Relaxed structures from a DFT study of these cases:
- an O vacancy with 2 N in place of 2 O beside it near the interface of amorphous Al2O3 on amorphous InGaZnO4
- an O vacancy near the interface of amorphous Al2O3 on amorphous InGaZnO4

They can include metastable forms and reference structures, such as a clean host or a free molecule. Learned potentials proposed many of the starting structures, and made any amorphous part.

A periodic cell (Al52Ga20In20N2O155Zn20, charge +2), relaxed in HSE06:
269
Lattice="11 0 0 0 11 0 0 0 25.6374" pbc="T T T"
O 0.279 9.931 0.067
In 2.539 3.728 0.167
Ga 8.378 3.725 0.204
O 7.469 9.439 0.165
O 5.588 7.109 0.515
Zn 3.526 0.529 0.61
Zn 6.919 0.253 0.872
In 9.363 9.103 0.858
Ga 5.649 5.204 0.995
In 3.532 7.516 0.979
O 9.137 5.265 1.103
O 1.403 7.838 1.129
O 5.683 3.168 1.168
O 3.731 5.271 1.158
In 10.993 6.277 1.299
O 2.935 2.159 1.51
O 0.307 0.883 1.55
O 9.034 2.654 1.604
Zn 10.961 2.845 1.563
O 3.292 9.889 1.604
Zn 1.365 9.77 1.765
O 8.604 10.573 2.204
O 9.603 7.679 2.487
O 5.859 0.571 2.648
O 6.38 5.575 2.652
Ga 10.143 0.386 2.824
Ga 5.462 2.44 2.809
Zn 8.312 5.978 2.788
Zn 3.335 4.986 3.006
O 1.329 5.672 2.958
O 3.936 7.598 3.007
Ga 2.482 2.048 3.291
O 0.868 2.962 3.351
O 0.221 9.915 3.428
Zn 8.637 2.909 3.452
In 4.218 9.774 3.45
O 3.937 3.168 3.732
O 6.787 2.906 4.002
In 7.357 10.67 3.992
O 9.588 4.561 4.061
In 5.642 6.872 4.146
Ga 10.136 8.457 4.095
O 2.913 0.451 4.153
O 9.34 1.173 4.237
Ga 0.442 4.609 4.154
Zn 2.265 7.2 4.204
O 6.011 9.101 4.218
O 7.782 6.619 4.702
O 3.634 5.728 4.79
Zn 1.52 10.196 4.936
O 0.39 7.481 4.957
O 2.988 8.915 5.07
O 8.89 9.436 5.156
O 7.113 0.762 5.832
Ga 6.461 2.579 5.776
In 3.322 4.021 5.915
O 0.981 4.793 5.926
In 8.693 4.972 5.889
Zn 3.484 0.91 6.129
O 2.149 2.315 6.075
In 9.524 0.485 6.235
O 5.6 7.089 6.316
O 4.751 2.363 6.391
In 7.813 7.947 6.364
O 0.472 10.641 6.473
Zn 0.504 2.895 6.559
O 9.717 2.63 6.702
Zn 0.646 6.63 6.715
N 7.143 3.974 6.85
In 4.011 8.357 6.825
O 4.414 10.487 7.105
Zn 5.79 5.385 7.375
N 8.989 6.434 7.401
O 1.905 7.946 7.542
In 6.499 10.993 7.739
O 4.089 4.485 7.797
O 7.102 9.03 7.936
Ga 0.895 9.518 7.872
O 8.573 0.538 8.092
O 10.253 6.719 8.059
In 8.211 2.672 8.29
Ga 4.543 2.792 8.461
O 6.216 1.957 8.687
O 10.325 9.356 8.776
O 4.285 8.482 8.926
O 3.473 1.354 8.972
Ga 3.946 10.444 9.002
Zn 8.18 5.742 9.075
O 2.088 10.09 9.202
O 6.15 6.105 9.26
O 10.972 1.548 9.515
O 9.044 4.06 9.542
Zn 2.432 7.825 9.536
In 6.349 8.305 9.735
Zn 1.749 0.928 9.823
O 5.667 10.509 9.804
In 9.597 0.01 9.929
In 10.945 3.563 10.035
Ga 10.136 7.942 10
O 1.794 4.271 10.206
O 4.588 3.555 10.322
O 8.399 7.237 10.335
Ga 4.94 5.358 10.456
O 0.774 7.218 10.494
Zn 6.203 1.293 10.566
O 8.16 1.378 10.617
O 3.495 6.583 10.695
Ga 2.983 3.184 11.243
O 9.858 9.423 11.298
O 2.13 1.607 11.619
In 1.716 5.839 11.784
O 5.982 8.59 11.946
O 3.44 9.364 11.932
Zn 7.77 6.281 12.046
Ga 4.364 7.615 12.043
In 8.885 2.53 12.1
O 10.701 3.536 12.086
O 5.615 6.01 12.089
O 5.303 1.293 12.26
Zn 5.027 10.402 12.411
O 8.092 4.457 12.491
O 3.014 4.379 12.6
O 10.186 1.017 12.957
Ga 1.026 1.296 13.079
Ga 9.848 8.964 13.053
O 8.362 7.76 13.261
Ga 2.281 9.121 13.343
O 3.259 7.23 13.45
Zn 4.534 4.988 13.514
O 0.546 5.575 13.529
O 0.587 8.242 13.457
Ga 5.931 2.023 13.782
Al 10.956 3.961 13.79
Ga 6.769 8.465 13.809
O 7.81 2.133 13.923
O 1.612 10.786 13.934
O 5.921 3.809 14.126
O 6.268 10.205 14.096
Al 7.764 4.079 14.177
O 1.048 2.678 14.289
Al 0.637 6.901 14.639
O 9.517 9.854 14.613
O 9.511 3.877 14.842
In 9.369 0.938 14.927
O 7.477 5.581 15.11
O 3.101 9.156 15.084
O 5.781 7.615 15.226
Al 3.652 7.456 15.33
O 5.334 1.425 15.443
O 4.191 5.686 15.412
O 10.236 7.149 15.636
O 1.992 6.674 15.681
Al 1.986 10.4 15.698
Al 6.2 10.904 15.715
O 3.102 3.379 15.871
Al 5.867 5.685 15.94
Al 1.414 2.521 16.088
Al 8.671 6.444 16.119
Al 9.879 8.89 16.054
Al 2.509 5.015 16.154
O 7.846 0.224 16.275
O 2.241 0.987 16.311
O 10.577 1.867 16.411
O 0.728 4.237 16.429
O 8.242 8.201 16.398
O 0.487 9.619 16.391
Al 4.617 2.746 16.478
Al 9.895 3.564 16.692
O 5.547 9.72 16.822
O 5.78 4.077 16.863
Al 6.564 8.216 16.952
O 8.111 2.725 17.205
O 8.935 5.082 17.233
O 3.958 7.641 17.283
O 6.678 6.402 17.418
Al 7.344 4.215 17.67
O 2.732 10.12 17.657
Al 7.924 1.096 17.809
O 2.613 5.198 17.909
Al 4.2 9.277 17.854
O 4.288 1.883 17.958
O 1.546 2.501 18.135
Al 0.992 9.521 18.11
Al 2.631 1.004 18.163
Al 2.789 6.853 18.377
Al 1.147 4.279 18.513
O 10.285 3.433 18.567
O 1.402 7.886 18.585
O 10.216 9.015 18.593
O 6.502 0.492 18.675
Al 10.919 1.755 18.743
O 6.819 8.492 18.729
O 9.362 0.755 18.761
O 0.886 0.147 18.865
O 0.104 5.678 18.91
Al 7.25 6.78 19.159
Al 9.477 4.966 19.32
Al 10.719 7.362 19.306
O 7.517 4.625 19.374
O 8.964 6.756 19.411
Al 5.099 1.414 19.476
O 4.595 9.28 19.623
Al 9.505 10.24 19.658
Al 6.418 9.921 19.808
O 3.382 0.75 19.895
O 3.536 6.706 19.963
O 1.861 4.239 20.319
O 6.01 6.333 20.341
O 5.969 2.73 20.432
O 0.459 1.854 20.522
O 8.025 10.156 20.536
Al 0.985 0.132 20.742
Al 6.172 4.566 20.747
Al 4.91 7.704 20.739
O 2.05 9.677 20.833
O 5.614 0.264 20.919
Al 2.997 5.411 21.019
O 0.147 7.362 21.025
Al 3.756 10.309 20.982
O 9.775 4.639 21.093
O 10.457 10.297 21.09
O 6.267 8.71 21.445
Al 1.343 2.991 21.463
O 4.423 4.49 21.576
Al 6.574 1.59 21.723
Al 1.686 8.102 21.754
Al 0.185 5.691 21.861
O 3.681 8.31 21.956
Al 7.652 9.51 22.129
O 8.233 2.155 22.212
O 1.963 6.273 22.152
O 7.183 4.721 22.29
O 2.756 2.358 22.394
Al 8.776 3.893 22.354
O 1.016 0.36 22.558
O 0.653 3.996 22.701
Al 4.218 3.235 22.796
O 3.9 10.872 22.777
Al 10.634 10.141 22.856
O 9.101 8.961 22.988
O 7.116 0.007 23.099
O 5.633 2.207 23.11
Al 2.5 0.806 23.246
O 0.782 8.77 23.242
O 10.208 5.927 23.341
O 5.096 6.43 23.479
Al 4.168 7.872 23.573
Al 6.608 5.675 23.679
Al 8.408 1.266 23.774
Al 9.374 7.373 23.788
Al 5.388 10.799 23.755
O 9.932 0.439 24.107
O 9.249 3.656 24.119
O 7.651 7.053 24.183
O 5.372 9.076 24.182
Al 10.96 4.237 24.284
O 4.126 3.422 24.553
O 2.832 7.996 24.7
O 2.132 0.673 24.912
Al 5.731 2.56 25.046
Al 1.056 8.397 24.977
O 6.702 4.537 25.097
Al 6.539 8.135 25.12
O 7.502 1.9 25.172
O 5.231 0.73 25.28
Al 0.384 0.789 25.324
O 0.468 2.681 25.279
O 10.288 7.66 25.276
O 0.982 5.109 25.482

A periodic cell (Al52Ga20In20N2O155Zn20, charge +1, net moment 1 μB), relaxed in HSE06:
269
Lattice="11 0 0 0 11 0 0 0 25.6374" pbc="T T T"
O 7.558 9.467 0.247
O 0.299 9.896 0.247
Ga 8.343 3.711 0.279
In 2.573 3.899 0.474
Zn 6.948 0.255 0.704
Zn 3.568 0.556 0.712
O 5.705 7.182 0.661
Ga 5.794 5.305 0.993
O 8.988 5.314 1.028
In 9.406 9.092 1.029
In 3.594 7.519 1.075
O 1.416 7.691 1.14
O 5.913 3.241 1.177
In 10.96 6.128 1.151
O 3.909 5.298 1.398
O 9.103 2.665 1.622
Zn 0.016 2.877 1.634
O 0.421 0.946 1.734
O 3.144 2.233 1.703
O 3.361 9.825 1.655
Zn 1.467 9.619 1.853
O 0.932 4.481 2.193
O 5.896 0.407 2.418
O 8.802 10.61 2.448
O 9.601 7.562 2.515
Ga 5.897 2.24 2.66
O 6.363 5.515 2.862
Zn 8.442 5.808 2.854
Ga 10.373 0.288 3.08
O 4.214 7.617 3.086
Zn 4.429 4.794 3.276
Ga 2.951 2.059 3.509
Zn 8.938 2.883 3.527
O 0.397 9.71 3.537
In 4.287 9.846 3.531
O 0.953 6.73 3.736
O 4.678 2.893 3.94
O 7.203 2.226 3.966
Ga 1.2 4.881 4.017
Ga 10.647 7.983 3.988
O 9.473 4.629 4.11
In 7.327 10.931 4.084
O 3.003 0.392 4.213
In 5.965 7.196 4.245
Zn 2.749 7.158 4.277
O 6.091 9.263 4.294
O 1.672 3.015 4.355
O 10.157 1.463 4.48
O 3.094 5.238 4.568
O 7.859 6.857 5.027
Zn 1.64 10.239 5.031
O 2.976 8.851 5.128
O 8.761 10.133 5.387
Ga 5.878 2.518 5.603
Zn 0.252 2.845 5.688
O 6.365 0.751 5.836
O 10.431 7.978 5.798
O 0.828 4.889 5.936
In 8.489 4.983 5.879
O 5.033 6.782 6.102
In 2.788 4.083 6.396
In 8.474 8.345 6.406
In 9.785 0.538 6.473
O 4.192 2.422 6.588
N 6.854 3.865 6.602
O 0.759 10.692 6.694
Zn 0.21 6.488 6.864
In 3.862 8.255 6.928
O 9.793 2.631 6.999
Zn 2.837 0.974 7.099
O 1.544 2.511 7.21
Zn 5.653 5.337 7.291
O 4.102 10.359 7.306
N 9.399 5.945 7.566
O 1.701 7.701 7.593
In 6.304 10.835 7.658
O 7.034 8.817 7.773
Ga 0.797 9.319 7.936
O 3.978 4.572 8.048
O 8.376 0.494 8.051
In 7.905 2.652 8.136
Ga 4.392 2.737 8.562
O 6.04 1.867 8.694
O 10.104 9.09 8.663
In 0.115 3.031 8.78
O 4.266 8.263 8.999
O 3.341 1.15 9.113
Zn 8.31 5.557 9.186
O 6.18 5.932 9.18
Ga 3.876 10.181 9.209
O 1.98 9.747 9.353
O 10.942 1.084 9.465
O 9.089 3.745 9.492
Zn 2.233 7.582 9.561
In 6.335 8.133 9.659
O 5.699 10.342 9.749
In 9.33 10.928 9.91
O 1.56 3.919 9.95
Zn 1.647 0.54 10.102
Ga 9.975 7.955 10.181
Ga 4.742 5.29 10.265
O 8.275 7.183 10.311
O 4.466 3.446 10.353
O 0.466 6.947 10.382
Zn 6.134 1.187 10.569
O 8.05 1.312 10.709
O 3.273 6.434 10.674
Ga 2.797 3.062 11.136
O 9.791 9.425 11.32
In 1.131 5.342 11.567
O 2.109 1.466 11.687
In 9.044 2.762 11.742
O 3.369 9.363 11.836
O 5.456 5.935 11.929
Ga 4.225 7.516 11.948
O 5.883 8.494 11.958
O 10.809 3.714 12.103
Zn 7.522 6.301 12.061
O 5.213 1.215 12.238
O 2.785 4.317 12.448
O 8.094 4.526 12.398
Zn 4.959 10.333 12.458
O 10.133 1.15 12.866
Ga 0.957 1.296 13.107
Ga 9.793 8.964 13.11
O 8.288 7.783 13.232
Ga 2.272 9.107 13.33
Zn 4.313 4.922 13.399
O 0.539 8.265 13.423
O 3.282 7.337 13.486
O 0.518 5.585 13.619
Ga 5.901 2.05 13.687
O 7.76 2.204 13.781
Ga 6.677 8.46 13.786
Al 10.929 3.97 13.862
O 1.544 10.766 13.923
O 5.836 3.859 13.981
Al 7.724 4.07 14.065
O 6.221 10.202 14.086
O 1.013 2.664 14.315
Al 0.623 6.949 14.638
O 9.485 9.936 14.609
In 9.277 1.063 14.817
O 9.442 3.855 14.838
O 7.453 5.588 15.034
O 3.091 9.216 15.094
O 5.737 7.618 15.226
O 4.134 5.698 15.341
Al 3.64 7.499 15.317
O 5.306 1.464 15.376
O 10.193 7.224 15.605
O 1.969 6.744 15.705
Al 1.946 10.435 15.673
Al 6.168 10.946 15.689
Al 5.825 5.694 15.839
O 3.065 3.409 15.855
Al 1.378 2.543 16.095
Al 2.474 5.055 16.125
Al 8.63 6.485 16.066
Al 9.833 8.96 16.058
O 7.81 0.311 16.233
O 2.222 1.013 16.304
O 10.524 1.887 16.396
Al 4.588 2.765 16.427
O 0.695 4.27 16.392
O 8.19 8.244 16.375
O 0.463 9.657 16.387
Al 9.842 3.578 16.677
O 5.753 4.098 16.771
O 5.528 9.758 16.809
Al 6.512 8.224 16.941
O 8.077 2.793 17.233
O 8.917 5.132 17.199
O 3.952 7.678 17.288
O 6.651 6.396 17.366
Al 7.288 4.301 17.624
O 2.723 10.172 17.684
Al 7.911 1.147 17.789
O 4.296 1.924 17.936
O 2.591 5.235 17.885
Al 4.186 9.319 17.856
O 1.526 2.537 18.112
Al 0.976 9.577 18.099
Al 2.63 1.053 18.152
Al 2.755 6.892 18.359
O 10.283 3.482 18.532
Al 1.125 4.323 18.493
O 1.385 7.948 18.582
O 10.193 9.08 18.583
O 6.495 0.535 18.665
Al 10.9 1.795 18.736
O 6.737 8.493 18.724
O 9.34 0.806 18.763
O 0.865 0.184 18.877
O 0.102 5.747 18.864
Al 7.206 6.779 19.147
Al 9.46 5.036 19.221
O 7.454 4.73 19.332
O 8.938 6.819 19.347
Al 10.694 7.425 19.282
Al 5.118 1.502 19.479
O 4.558 9.351 19.641
Al 9.501 10.297 19.669
Al 6.393 9.968 19.797
O 3.352 0.874 19.896
O 3.481 6.759 19.964
O 1.864 4.263 20.304
O 5.964 6.389 20.366
O 0.455 1.892 20.512
O 5.98 2.798 20.469
O 8.006 10.169 20.514
Al 4.862 7.769 20.746
Al 0.985 0.177 20.756
Al 6.16 4.62 20.78
O 5.582 0.35 20.897
O 2.082 9.746 20.879
O 9.78 4.702 20.953
Al 2.951 5.465 21.031
O 0.118 7.458 21.009
Al 3.769 10.465 20.961
O 10.448 10.36 21.114
Al 1.333 3.029 21.449
O 6.213 8.785 21.474
O 4.38 4.576 21.648
Al 6.598 1.66 21.816
Al 0.079 5.765 21.807
Al 1.679 8.15 21.772
O 3.635 8.243 22.021
Al 7.609 9.617 22.138
O 8.265 2.336 22.249
O 1.849 6.276 22.152
O 7.202 4.847 22.294
Al 8.883 4.177 22.384
O 2.7 2.454 22.511
O 1.018 0.423 22.579
O 0.478 3.986 22.633
O 3.886 10.937 22.777
Al 4.154 3.365 22.919
Al 10.625 10.213 22.891
O 7.019 0.106 23.027
O 9.069 9.068 23.01
O 5.612 2.379 23.145
O 9.817 5.921 23.108
Al 2.485 0.852 23.32
O 0.774 8.818 23.29
Al 4.165 7.917 23.638
Al 6.609 5.766 23.683
O 5.059 6.456 23.658
Al 5.372 10.841 23.747
Al 9.31 7.449 23.764
Al 8.705 1.687 23.852
O 10.009 0.517 24.207
O 9.346 3.512 24.192
O 7.606 7.16 24.201
Al 0.124 3.934 24.316
O 5.37 9.134 24.262
O 4.085 3.482 24.7
O 2.857 8.038 24.793
O 2.179 0.552 24.994
Al 5.736 2.628 25.025
Al 1.06 8.378 25.019
O 6.728 4.608 25.069
O 7.527 1.957 25.178
O 1.034 5.126 25.228
O 10.284 7.655 25.244
Al 6.565 8.213 25.186
O 5.223 0.804 25.258
O 0.619 2.579 25.349
Al 0.46 0.734 25.498

A periodic cell (Al52Ga20In20N2O155Zn20, charge +1, net moment 1 μB), relaxed in HSE06:
269
Lattice="11 0 0 0 11 0 0 0 25.6374" pbc="T T T"
O 7.551 9.465 0.246
O 0.304 9.893 0.244
Ga 8.322 3.709 0.298
In 2.56 3.896 0.461
Zn 6.925 0.247 0.704
Zn 3.555 0.56 0.707
O 5.704 7.17 0.665
Ga 5.78 5.285 0.997
In 9.409 9.104 1.006
O 8.947 5.311 1.081
In 10.927 6.127 1.12
In 3.587 7.494 1.062
O 1.412 7.676 1.148
O 5.894 3.212 1.169
O 3.888 5.287 1.383
O 9.1 2.651 1.621
Zn 0.011 2.887 1.628
O 3.362 9.825 1.639
O 0.408 0.953 1.726
O 3.112 2.23 1.699
Zn 1.475 9.603 1.845
O 0.91 4.507 2.184
O 5.907 0.391 2.432
O 9.674 7.573 2.464
O 8.81 10.574 2.475
Ga 5.896 2.226 2.663
O 6.31 5.452 2.853
Zn 8.463 5.844 2.917
Ga 10.383 0.275 3.073
O 4.209 7.606 3.063
Zn 4.404 4.769 3.274
Ga 2.931 2.05 3.506
Zn 8.943 2.856 3.527
O 0.426 9.719 3.533
In 4.282 9.845 3.512
O 4.658 2.866 3.934
O 0.945 6.725 3.893
O 7.2 2.237 3.966
Ga 1.115 4.845 4.025
Ga 10.637 8.023 3.968
O 9.609 4.563 4.125
In 7.341 10.879 4.113
O 2.991 0.383 4.21
In 5.987 7.18 4.183
O 1.613 2.992 4.333
Zn 2.79 7.13 4.274
O 6.065 9.246 4.292
O 10.117 1.398 4.5
O 3.056 5.199 4.568
O 7.944 6.804 4.757
O 3.012 8.834 5.13
Zn 1.659 10.211 5.055
O 8.708 10.011 5.459
Ga 5.894 2.508 5.592
Zn 0.248 2.748 5.69
O 6.409 0.752 5.844
In 8.502 4.962 5.814
O 10.488 8.033 5.785
O 0.811 4.868 6.003
O 5.104 6.769 6.07
In 2.8 4.055 6.391
In 9.748 0.452 6.484
Zn 0.619 6.67 6.463
In 8.484 8.173 6.494
O 4.213 2.409 6.581
N 6.875 3.858 6.58
O 0.761 10.694 6.699
In 4.003 8.295 6.906
O 9.809 2.581 7.006
Zn 2.86 0.97 7.103
O 1.561 2.491 7.196
Zn 5.681 5.326 7.298
O 4.126 10.383 7.314
N 8.827 6.241 7.462
O 1.788 7.771 7.571
In 6.329 10.842 7.672
O 6.939 8.821 7.754
O 3.991 4.566 8.026
Ga 0.82 9.348 7.965
O 8.384 0.489 8.088
In 7.928 2.658 8.123
Ga 4.409 2.744 8.563
O 6.06 1.884 8.695
O 10.133 9.107 8.693
In 0.133 3.021 8.77
O 4.274 8.272 9
O 3.353 1.166 9.118
Zn 8.274 5.545 9.224
O 6.164 5.932 9.204
Ga 3.891 10.191 9.219
O 2.001 9.761 9.376
O 10.96 1.093 9.495
O 9.11 3.765 9.476
Zn 2.272 7.585 9.543
In 6.345 8.142 9.662
O 5.696 10.363 9.782
O 1.571 3.917 9.945
In 9.348 10.941 9.945
Zn 1.667 0.55 10.122
Ga 9.986 7.964 10.2
Ga 4.753 5.295 10.301
O 0.477 6.942 10.346
O 8.287 7.189 10.342
O 4.475 3.455 10.355
Zn 6.144 1.209 10.574
O 8.059 1.326 10.725
O 3.281 6.44 10.686
Ga 2.806 3.067 11.137
O 9.8 9.43 11.344
In 1.142 5.352 11.559
O 2.128 1.474 11.705
In 9.057 2.779 11.74
O 3.379 9.368 11.846
O 5.458 5.943 11.959
Ga 4.231 7.526 11.962
O 5.893 8.497 11.966
O 10.818 3.73 12.102
Zn 7.531 6.315 12.08
O 5.219 1.229 12.243
O 2.791 4.326 12.445
O 8.094 4.532 12.4
Zn 4.976 10.344 12.444
O 10.14 1.162 12.869
Ga 0.963 1.306 13.114
Ga 9.799 8.969 13.131
O 8.295 7.789 13.257
Ga 2.279 9.116 13.336
Zn 4.312 4.924 13.412
O 0.546 8.273 13.428
O 3.28 7.344 13.495
O 0.528 5.597 13.617
Ga 5.906 2.056 13.694
O 7.764 2.212 13.793
Ga 6.679 8.468 13.794
Al 10.936 3.984 13.86
O 1.546 10.773 13.928
O 5.838 3.864 13.99
Al 7.727 4.075 14.069
O 6.226 10.211 14.089
O 1.015 2.676 14.318
Al 0.63 6.958 14.642
O 9.49 9.944 14.626
In 9.28 1.068 14.819
O 9.449 3.871 14.838
O 7.454 5.593 15.038
O 3.097 9.224 15.101
O 5.737 7.623 15.232
O 4.134 5.704 15.347
Al 3.642 7.506 15.323
O 5.306 1.469 15.381
O 10.199 7.232 15.61
O 1.971 6.751 15.715
Al 1.95 10.442 15.676
Al 6.169 10.95 15.692
Al 5.826 5.699 15.841
O 3.066 3.415 15.858
Al 1.38 2.55 16.098
Al 2.477 5.062 16.13
Al 8.636 6.49 16.062
Al 9.836 8.966 16.077
O 7.81 0.317 16.236
O 2.224 1.02 16.306
O 10.525 1.895 16.398
Al 4.589 2.77 16.43
O 0.697 4.277 16.399
O 8.192 8.244 16.381
O 0.471 9.66 16.389
Al 9.843 3.586 16.677
O 5.752 4.103 16.775
O 5.531 9.762 16.812
Al 6.513 8.226 16.943
O 8.076 2.801 17.233
O 8.917 5.14 17.201
O 3.951 7.684 17.292
O 6.646 6.398 17.371
Al 7.287 4.309 17.624
O 2.725 10.18 17.688
Al 7.908 1.155 17.789
O 4.296 1.931 17.939
O 2.591 5.239 17.89
Al 4.187 9.324 17.856
O 1.525 2.541 18.114
Al 0.98 9.582 18.099
Al 2.631 1.06 18.153
Al 2.753 6.897 18.36
O 10.282 3.487 18.532
Al 1.121 4.327 18.49
O 1.383 7.954 18.587
O 10.187 9.083 18.57
O 6.494 0.541 18.666
Al 10.898 1.799 18.732
O 6.734 8.496 18.727
O 9.337 0.811 18.762
O 0.861 0.186 18.876
O 0.1 5.753 18.864
Al 7.203 6.782 19.149
Al 9.457 5.041 19.218
O 7.452 4.734 19.333
O 8.935 6.825 19.35
Al 10.691 7.43 19.281
Al 5.117 1.508 19.48
O 4.556 9.354 19.642
Al 9.497 10.3 19.663
Al 6.39 9.972 19.795
O 3.349 0.88 19.898
O 3.478 6.762 19.965
O 1.857 4.266 20.304
O 5.962 6.391 20.369
O 0.448 1.892 20.509
O 5.981 2.8 20.472
O 8.004 10.172 20.512
Al 4.859 7.771 20.745
Al 0.981 0.178 20.752
Al 6.159 4.622 20.78
O 5.579 0.352 20.897
O 9.774 4.704 20.949
O 2.081 9.748 20.877
Al 2.948 5.465 21.029
O 0.113 7.46 21.009
Al 3.767 10.47 20.957
O 10.446 10.355 21.108
Al 1.326 3.028 21.445
O 6.208 8.787 21.475
O 4.376 4.576 21.646
Al 6.598 1.66 21.819
Al 0.074 5.764 21.8
Al 1.676 8.15 21.769
O 3.631 8.239 22.021
Al 7.605 9.62 22.135
O 1.843 6.273 22.15
O 8.265 2.336 22.256
O 7.198 4.845 22.297
Al 8.88 4.18 22.385
O 2.695 2.453 22.504
O 1.01 0.425 22.575
O 0.463 3.978 22.628
O 3.881 10.934 22.774
Al 4.15 3.362 22.914
Al 10.623 10.213 22.885
O 7.012 0.103 23.026
O 9.065 9.069 23.006
O 5.608 2.377 23.144
O 9.81 5.917 23.102
Al 2.48 0.851 23.314
O 0.774 8.821 23.287
Al 4.161 7.91 23.637
Al 6.604 5.759 23.688
O 5.054 6.449 23.663
Al 9.302 7.448 23.75
Al 5.365 10.831 23.744
Al 8.702 1.692 23.861
O 10.006 0.516 24.211
O 9.336 3.517 24.207
O 7.603 7.155 24.201
Al 0.113 3.929 24.31
O 5.364 9.126 24.264
O 4.074 3.474 24.694
O 2.849 8.027 24.788
O 2.173 0.552 24.986
Al 5.726 2.617 25.023
Al 1.058 8.372 25.014
O 6.72 4.599 25.073
O 7.519 1.949 25.181
O 1.017 5.128 25.216
O 10.282 7.653 25.227
Al 6.559 8.204 25.188
O 5.212 0.794 25.254
O 0.619 2.582 25.345
Al 0.457 0.735 25.494
